Relaxed structures: Fm-3m Ni(110) on F-43m CdS(110)

3 cells of Ni(110) on 1 of CdS(110), with [1-1-2] along [1-10]; the film is strained by −2.4% and −2.4% in the plane and +2.7% along its normal. The learned potential PET-MAD placed the film on the substrate, for up to three pairs of terminations. DFT then relaxed up to 6 Å on each side of the interface, with the rest of the substrate held and the rest of the film rigid, and the same atoms of each slab alone.

The interface (Cd11Ni30S11), relaxed in r2SCAN+rVV10:
52
Lattice="4.1451 0 0 0 5.862 0 0 0 48" pbc="T T F"
S 2.08 1.59 7.155
Cd 0.007 0.443 7.804
Cd 2.078 2.965 9.252
S 0.005 4.418 9.421
S 2.076 1.511 11.393
Cd 0.003 0.048 11.487
Cd 2.072 2.931 13.497
S 0 4.396 13.497
Cd 0 0 15.57
S 2.072 1.466 15.57
Cd 2.072 2.931 17.642
S 0 4.396 17.642
Cd 0 0 19.715
S 2.072 1.466 19.715
Cd 2.072 2.931 21.787
S 0 4.396 21.787
Cd 0.008 0.073 23.776
S 2.081 1.5 23.881
S 0.002 4.404 25.766
Cd 2.082 2.958 25.96
Cd 0.225 5.484 27.991
S 1.908 2.061 28.383
Ni 3.921 1.941 29.436
Ni 2.402 0.064 29.533
Ni 1.254 3.816 29.595
Ni 3.254 3.909 30.776
Ni 0.41 5.822 30.771
Ni 1.84 1.933 30.883
Ni 2.504 5.831 32.05
Ni 3.909 1.931 32.052
Ni 1.153 3.89 32.065
Ni 1.831 1.926 33.317
Ni 3.218 3.879 33.305
Ni 0.436 5.836 33.299
Ni 3.9 1.924 34.556
Ni 1.136 3.881 34.559
Ni 2.519 5.831 34.554
Ni 1.827 1.924 35.799
Ni 3.209 3.878 35.799
Ni 0.445 5.832 35.799
Ni 3.9 1.924 37.058
Ni 1.136 3.878 37.058
Ni 2.518 5.832 37.058
Ni 1.827 1.924 38.318
Ni 3.209 3.878 38.318
Ni 0.445 5.832 38.318
Ni 3.9 1.924 39.577
Ni 1.136 3.878 39.577
Ni 2.518 5.832 39.577
Ni 1.827 1.924 40.837
Ni 3.209 3.878 40.837
Ni 0.445 5.832 40.837

The strained slab of Fm-3m Ni(110) alone (Ni30), relaxed in r2SCAN+rVV10:
30
Lattice="4.1451 0 0 0 5.862 0 0 0 25.6" pbc="T T F"
Ni 3.897 1.92 7.212
Ni 1.134 3.874 7.212
Ni 2.516 5.828 7.212
Ni 1.825 1.92 8.383
Ni 3.206 3.874 8.383
Ni 0.443 5.828 8.383
Ni 3.897 1.92 9.677
Ni 1.134 3.874 9.677
Ni 2.516 5.828 9.677
Ni 1.825 1.92 10.926
Ni 3.206 3.874 10.926
Ni 0.443 5.828 10.926
Ni 3.897 1.92 12.174
Ni 1.134 3.874 12.174
Ni 2.516 5.828 12.174
Ni 1.825 1.92 13.43
Ni 3.206 3.874 13.43
Ni 0.443 5.828 13.43
Ni 3.897 1.92 14.689
Ni 1.134 3.874 14.689
Ni 2.516 5.828 14.689
Ni 1.825 1.92 15.948
Ni 3.206 3.874 15.948
Ni 0.443 5.828 15.948
Ni 3.897 1.92 17.208
Ni 1.134 3.874 17.208
Ni 2.516 5.828 17.208
Ni 1.825 1.92 18.467
Ni 3.206 3.874 18.467
Ni 0.443 5.828 18.467
